Relaxed surfaces of CuSbS2 (Pnma)

Miller indices refer to the conventional cell with roughly a = 6.0 Å, b = 3.8 Å, c = 14.5 Å. A slab's termination, or an adsorbate's site, needn't be the most stable one. Unless it was free, the lattice is the bulk crystal's, which may come from another functional.

A (001) slab (4 Cu, 8 S and 4 Sb atoms), relaxed in r2SCAN+rVV10:
16
Lattice="3.7723 0 0 0 6.0457 0 0 0 26.6039" pbc="T T F"
S 0.943 0.771 7.008
Cu 0.943 4.697 7.637
S 2.829 3.7 8.135
Sb 2.829 1.309 8.64
Sb 0.943 4.65 10.662
S 0.943 2.254 11.079
Cu 2.829 1.52 12.173
S 2.829 5.297 12.291
S 2.829 2.274 14.313
Cu 2.829 4.543 14.431
S 0.943 5.277 15.525
Sb 0.943 1.627 15.942
Sb 2.829 4.332 17.964
S 2.829 0.677 18.468
Cu 0.943 1.674 18.967
S 0.943 3.794 19.596

A (001) slab (4 Cu, 8 S and 4 Sb atoms), relaxed in r2SCAN+rVV10:
16
Lattice="3.7723 0 0 0 6.0457 0 0 0 26.8555" pbc="T T F"
Sb 0.943 4.616 7.234
S 0.943 2.292 7.656
Cu 2.829 1.595 8.711
S 2.829 5.378 8.783
S 2.829 2.298 10.873
Cu 2.829 4.574 10.899
S 0.943 5.323 11.989
Sb 0.943 1.665 12.511
Sb 2.829 4.381 14.345
S 2.829 0.722 14.866
Cu 0.943 1.472 15.957
S 0.943 3.747 15.983
S 0.943 0.667 18.073
Cu 0.943 4.451 18.145
S 2.829 3.754 19.199
Sb 2.829 1.43 19.621

A (013) slab (16 Cu, 32 S and 16 Sb atoms), relaxed in r2SCAN+rVV10:
64
Lattice="6.0457 0 0 0 18.3222 0 0 0 24.5406" pbc="T T F"
S 5.207 1.815 7.073
S 3.861 10.976 7.073
Sb 4.345 8.692 7.539
Sb 4.723 17.853 7.539
Cu 1.226 1.544 7.794
S 5.215 5.415 7.823
S 0.74 8.769 7.827
Cu 1.797 10.705 7.794
S 3.853 14.576 7.823
S 2.283 17.93 7.827
Sb 1.462 5.835 8.374
Sb 1.561 14.996 8.374
S 2.255 3.333 8.629
Cu 4.527 3.339 8.595
S 0.768 12.494 8.629
Cu 4.541 12.5 8.595
Cu 1.484 8.455 9.963
Cu 1.539 17.616 9.963
S 3.765 8.46 10.078
S 5.304 17.621 10.078
Sb 4.355 5.985 10.37
Sb 4.714 15.146 10.37
S 5.307 2.94 10.722
S 3.761 12.101 10.722
S 0.758 6.38 10.841
S 2.265 15.541 10.841
Sb 1.678 3.231 11.122
Sb 1.345 12.392 11.122
S 2.235 0.807 11.527
Cu 4.501 0.92 11.464
S 0.788 9.968 11.527
Cu 4.567 10.082 11.464
S 3.811 6.183 13.014
S 5.258 15.344 13.014
Cu 1.544 6.07 13.077
Cu 1.479 15.231 13.077
Sb 4.368 3.759 13.418
Sb 4.701 12.92 13.418
S 5.288 0.61 13.699
S 3.781 9.771 13.699
S 0.738 4.05 13.818
S 2.284 13.212 13.818
Sb 1.691 1.005 14.171
Sb 1.332 10.166 14.171
S 0.742 7.691 14.463
S 2.281 16.852 14.463
Cu 4.507 7.696 14.578
Cu 4.562 16.857 14.578
Cu 1.518 3.651 15.945
S 3.791 3.657 15.912
Cu 1.504 12.813 15.945
S 5.278 12.818 15.912
Sb 4.583 1.155 16.166
Sb 4.485 10.316 16.166
S 0.83 1.575 16.717
Cu 4.819 5.446 16.747
S 3.763 7.382 16.714
S 2.193 10.736 16.717
Cu 4.249 14.607 16.747
S 5.305 16.543 16.714
Sb 1.322 7.459 17.001
Sb 1.701 16.62 17.001
S 0.838 5.175 17.467
S 2.184 14.336 17.467

A (015) slab (20 Cu, 40 S and 20 Sb atoms), relaxed in r2SCAN+rVV10:
80
Lattice="6.0457 0 0 0 23.7357 0 0 0 25.4181" pbc="T T F"
S 5.191 6.982 7.218
S 3.877 18.85 7.218
Sb 4.603 4.663 7.266
Sb 4.466 16.53 7.266
S 2.201 4.73 7.481
S 0.822 16.598 7.481
Cu 1.219 6.65 7.887
Cu 1.803 18.518 7.887
S 5.208 10.387 8.823
S 3.861 22.255 8.823
Cu 4.508 8.16 9.006
Cu 4.56 20.028 9.006
S 2.234 8.201 9.088
S 0.789 20.069 9.088
Sb 4.638 1.585 9.39
Sb 4.43 13.453 9.39
Cu 1.498 3.904 9.457
Sb 1.446 10.691 9.472
Cu 1.525 15.772 9.457
Sb 1.577 22.559 9.472
S 5.291 4.005 9.707
S 3.777 15.872 9.707
S 2.278 1.783 9.876
S 0.745 13.651 9.876
S 5.279 7.392 11.06
S 3.789 19.259 11.06
S 2.193 5.077 11.325
S 0.83 16.945 11.325
Cu 4.46 5.256 11.392
Cu 4.609 17.124 11.392
Sb 1.673 7.535 11.479
Sb 4.367 10.227 11.51
Sb 1.35 19.403 11.479
Sb 4.701 22.095 11.51
S 5.328 0.919 11.739
S 3.741 12.787 11.739
Cu 1.553 1.017 11.911
Cu 1.47 12.885 11.911
S 0.77 10.64 12.009
S 2.252 22.508 12.009
S 5.275 4.348 13.409
S 3.793 16.216 13.409
Cu 4.576 2.103 13.507
Cu 4.493 13.971 13.507
S 2.305 2.201 13.679
S 0.718 14.069 13.679
Sb 1.678 4.761 13.908
Sb 4.373 7.453 13.939
Sb 1.345 16.629 13.908
Sb 4.695 19.321 13.939
Cu 1.586 9.732 14.026
Cu 1.437 21.6 14.026
S 3.852 9.911 14.093
S 5.216 21.779 14.093
S 0.767 7.597 14.358
S 2.256 19.464 14.358
S 5.301 1.337 15.542
S 3.767 13.205 15.542
S 0.755 10.984 15.711
S 2.268 22.852 15.711
Sb 4.6 4.297 15.946
Sb 4.469 16.165 15.946
Sb 1.615 1.535 16.028
Cu 4.548 11.084 15.961
Sb 1.407 13.403 16.028
Cu 4.521 22.952 15.961
S 3.812 6.787 16.33
S 5.257 18.655 16.33
Cu 1.537 6.828 16.413
Cu 1.486 18.696 16.413
S 0.838 4.601 16.595
S 2.185 16.469 16.595
Cu 4.826 8.338 17.531
Cu 4.242 20.206 17.531
S 3.845 10.258 17.937
S 5.224 22.126 17.937
S 0.855 8.006 18.2
Sb 1.443 10.326 18.153
S 2.168 19.874 18.2
Sb 1.58 22.193 18.153

A (010) slab (12 Cu, 24 S and 12 Sb atoms), relaxed in r2SCAN+rVV10:
48
Lattice="6.0457 0 0 0 14.4094 0 0 0 23.7107" pbc="T T F"
S 5.23 9.716 6.985
S 2.207 11.899 6.985
S 0.844 1.502 7.182
S 3.867 5.703 7.182
Sb 4.632 0.855 7.448
Sb 1.609 6.349 7.448
Cu 1.26 10.016 7.753
Cu 4.282 11.598 7.753
Sb 4.802 8.06 8.662
Sb 1.779 13.554 8.662
S 2.272 8.414 8.899
S 5.295 13.2 8.899
Cu 1.541 2.515 9.114
Cu 4.564 4.69 9.114
S 3.827 2.525 9.192
S 0.804 4.68 9.192
Cu 1.46 9.679 10.743
S 5.233 9.783 10.65
S 2.21 11.831 10.65
Cu 4.483 11.935 10.743
S 0.772 1.499 11.04
S 3.795 5.706 11.04
Sb 4.425 0.992 11.19
Sb 1.402 6.213 11.19
Sb 4.643 8.196 12.521
Sb 1.621 13.418 12.521
S 2.251 8.703 12.67
S 5.274 12.911 12.67
Cu 1.563 2.475 12.967
Cu 4.586 4.73 12.967
S 3.836 2.578 13.06
S 0.813 4.626 13.06
S 5.242 9.73 14.518
S 2.219 11.884 14.518
Cu 1.482 9.72 14.596
Cu 4.505 11.894 14.596
S 0.751 1.209 14.812
S 3.774 5.996 14.812
Sb 4.267 0.856 15.048
Sb 1.244 6.349 15.048
Cu 1.763 2.811 15.958
Cu 4.786 4.393 15.958
Sb 4.436 8.06 16.263
Sb 1.414 13.554 16.263
S 2.179 8.707 16.529
S 5.202 12.907 16.529
S 3.839 2.511 16.726
S 0.816 4.694 16.726
